Relaxed structures from a DFT study of these cases, among others:
- a top Hf atom (originally bonded to 6 F) carrying 4 CH3 (the surface has 4 F fewer) on HfF4(100)
- a top Hf atom (originally bonded to 6 F) carrying 3 CH3 (the surface has 3 F fewer) on HfF4(100)
- the reaction Hf(CH3)3* + F* + CH4(g) → Hf(CH3)4* + HF(g) at a top Hf atom (originally bonded to 6 F) on HfF4(100)
- the reaction Hf(CH3)4* → Hf vacancy + Hf(CH3)4(g) at a top Hf atom (originally bonded to 6 F) on HfF4(100)
- the reaction Hf* + 4 F* → Hf vacancy + HfF4(g) at a top Hf atom (originally bonded to 6 F) on HfF4(100)
- the reaction Hf* + 4 F* + 4 CH4(g) → Hf vacancy + Hf(CH3)4(g) + 4 HF(g) at a top Hf atom (originally bonded to 6 F) on HfF4(100)
- the etch reaction HfF4(s) + 4 CH4(g) → Hf(CH3)4(g) + 4 HF(g) of bulk HfF4 (C2/c)
- the reaction Hf(CH3)3* + F* + Al(CH3)3(g) → Hf(CH3)4* + AlF(CH3)2(g) at a top Hf atom (originally bonded to 6 F) on HfF4(100)

They can include metastable forms and reference structures, such as a clean host or a free molecule. Learned potentials proposed many of the starting structures, and made any amorphous part.

A slab (C4F124H12Hf32), relaxed in r2SCAN+rVV10 with the first 54 atoms held:
172
Lattice="12.5099 0 0 -3.1301 12.1119 0 0 0 32.5" pbc="T T F"
F 6.862 3.337 6
F -0.847 4.198 6.009
F -0.958 9.393 6
F 3.844 10.254 6.009
F 12.185 1.041 6.611
F 3.534 3.062 6.595
F 4.365 7.097 6.611
F 8.224 9.118 6.595
F 9.27 5.714 6.898
F 1.45 11.769 6.898
F 7.005 0.626 7.086
F -0.815 6.682 7.086
F 9.272 3.13 7.294
F 1.452 9.186 7.294
Hf 7.364 2.529 7.61
Hf 10.753 4.718 7.566
Hf -0.456 8.585 7.61
Hf 2.933 10.774 7.566
F 1.586 2.205 8.095
F 6.276 8.261 8.095
F 4.196 5.037 8.199
F 8.885 11.093 8.199
F 5.468 2.561 8.308
F 10.158 8.617 8.308
F 11.482 2.902 8.389
F 3.661 8.958 8.389
Hf -0.117 1.059 8.47
Hf 3.429 3.119 8.461
Hf 4.573 7.115 8.47
Hf 8.118 9.175 8.461
F 7.421 4.031 8.985
F -0.319 5.206 9.028
F -0.399 10.087 8.985
F 4.371 11.262 9.028
F 1.973 4.347 9.243
F 6.662 10.404 9.243
F 10.512 0.708 9.254
F 3.602 1.217 9.28
F 8.157 1.512 9.276
F 6.129 6.044 9.302
F 2.691 6.764 9.254
F 8.292 7.274 9.28
F 0.337 7.568 9.277
F -1.691 12.1 9.302
F 9.638 5.04 9.384
F 1.818 11.096 9.384
F 0.243 1.979 10.409
F 4.248 3.604 10.396
Hf 7.881 5.522 10.368
Hf 1.084 5.927 10.354
F 4.932 8.034 10.41
F 8.938 9.661 10.396
Hf 0.06 11.578 10.368
Hf 5.774 11.983 10.354
F 7.176 0.355 11.438
F 8.699 3.888 11.4
F 6.293 4.58 11.403
F 2.77 5.381 11.425
F -0.689 6.391 11.356
F 0.849 9.931 11.419
F -1.513 10.663 11.432
F 7.451 11.44 11.416
F 4.667 0.379 11.494
F 2.294 0.949 11.497
F 9.433 1.515 11.524
F 0.607 4.203 11.488
F 9.333 6.432 11.534
F 6.968 6.967 11.515
F 5.279 10.258 11.454
F 1.635 7.529 11.566
F -0.008 0.377 12.284
Hf 0.908 2.257 12.331
Hf 4.398 4.419 12.311
F 4.688 6.436 12.327
Hf 5.611 8.325 12.342
F 7.485 9.118 12.341
Hf 9.077 10.477 12.306
F 2.784 3.088 12.416
F 5.178 2.55 12.724
F 9.893 8.637 12.731
F 11.437 2.566 12.782
F 3.611 8.591 12.769
F 2.559 10.797 12.967
Hf 5.968 0.702 13.134
Hf 9.401 2.898 13.112
F 10.401 4.752 13.085
Hf 10.659 6.769 13.101
F -0.251 8.134 13.085
Hf 1.614 8.955 13.098
F 7.538 2.096 13.224
F -0.071 5.767 13.723
F 8.082 4.387 13.769
F 4.028 0.493 13.935
F 5.643 4.741 13.909
F 5.612 9.671 13.936
F 0.272 10.281 13.945
F 7.874 10.929 13.94
F 9.739 0.978 13.983
F 1.555 1.149 13.979
F 0.963 3.526 14.04
F 3.137 4.95 14.016
F 6.313 7.253 14.019
F -2.151 10.822 13.958
F 4.475 11.829 13.968
F 8.843 6.687 14.09
F 1.922 7.134 14.199
Hf 1.377 5.266 15.007
F 2.346 9.435 15.018
F 6.032 1.285 15.129
F 9.935 3.215 15.063
Hf 7.132 5.674 15.12
F -1.481 7.32 15.073
Hf 6.176 11.349 15.076
Hf -0.654 11.741 15.082
F 6.961 3.652 15.853
F 2.913 1.439 16.047
F -0.322 4.465 15.963
F 6.961 9.733 16.088
F -1.005 9.839 16.073
F 8.395 0.771 16.217
F 4.522 10.497 16.182
F 10.769 -0.001 16.254
F 8.847 5.223 16.282
F 5.605 5.741 16.273
H 3.016 7.831 16.322
F 1.002 11.331 16.278
F 2.334 4.201 16.443
F 0.75 6.679 16.388
F 7.542 7.296 16.405
F -2.197 12.059 16.385
H 4.617 7.778 16.916
Hf 6.936 1.99 16.987
F 11.377 2.295 16.966
Hf 10.417 4.089 16.996
Hf -0.845 8.005 16.997
F 9.663 8.427 17.033
Hf 2.66 10.192 16.965
F 4.953 2.711 17.087
C 3.605 8.066 17.213
F 1.008 8.979 17.282
F 6.213 0.06 17.413
F 8.755 2.931 17.443
F 10.93 6.106 17.378
Hf 3.04 2.573 17.799
Hf 7.747 8.762 17.826
Hf 12.055 0.543 17.925
F 1.08 2.144 17.932
H 3.25 7.315 17.942
F 8.676 10.586 17.973
F 6.217 9.971 18.539
F 6.165 7.614 18.594
F 3.543 1.052 18.796
F 10.737 4.011 18.846
F 10.478 0.76 18.943
F 6.763 2.155 18.854
F -0.877 8.221 18.859
H 1.636 10.659 19.029
F 3.17 3.981 19.055
Hf 4.576 8.794 19.304
C 2.635 10.248 19.271
F 0.667 0.138 19.396
F 8.554 8.244 19.448
H 3.103 11.055 19.837
H 3.987 6.123 19.938
H 2.36 9.445 19.981
C 4.032 7.059 20.503
H 5.269 10.994 20.925
H 3.069 7.189 21.01
C 5.063 9.934 21.103
H 4.784 6.925 21.288
H 6.007 9.486 21.451
H 4.35 9.851 21.927
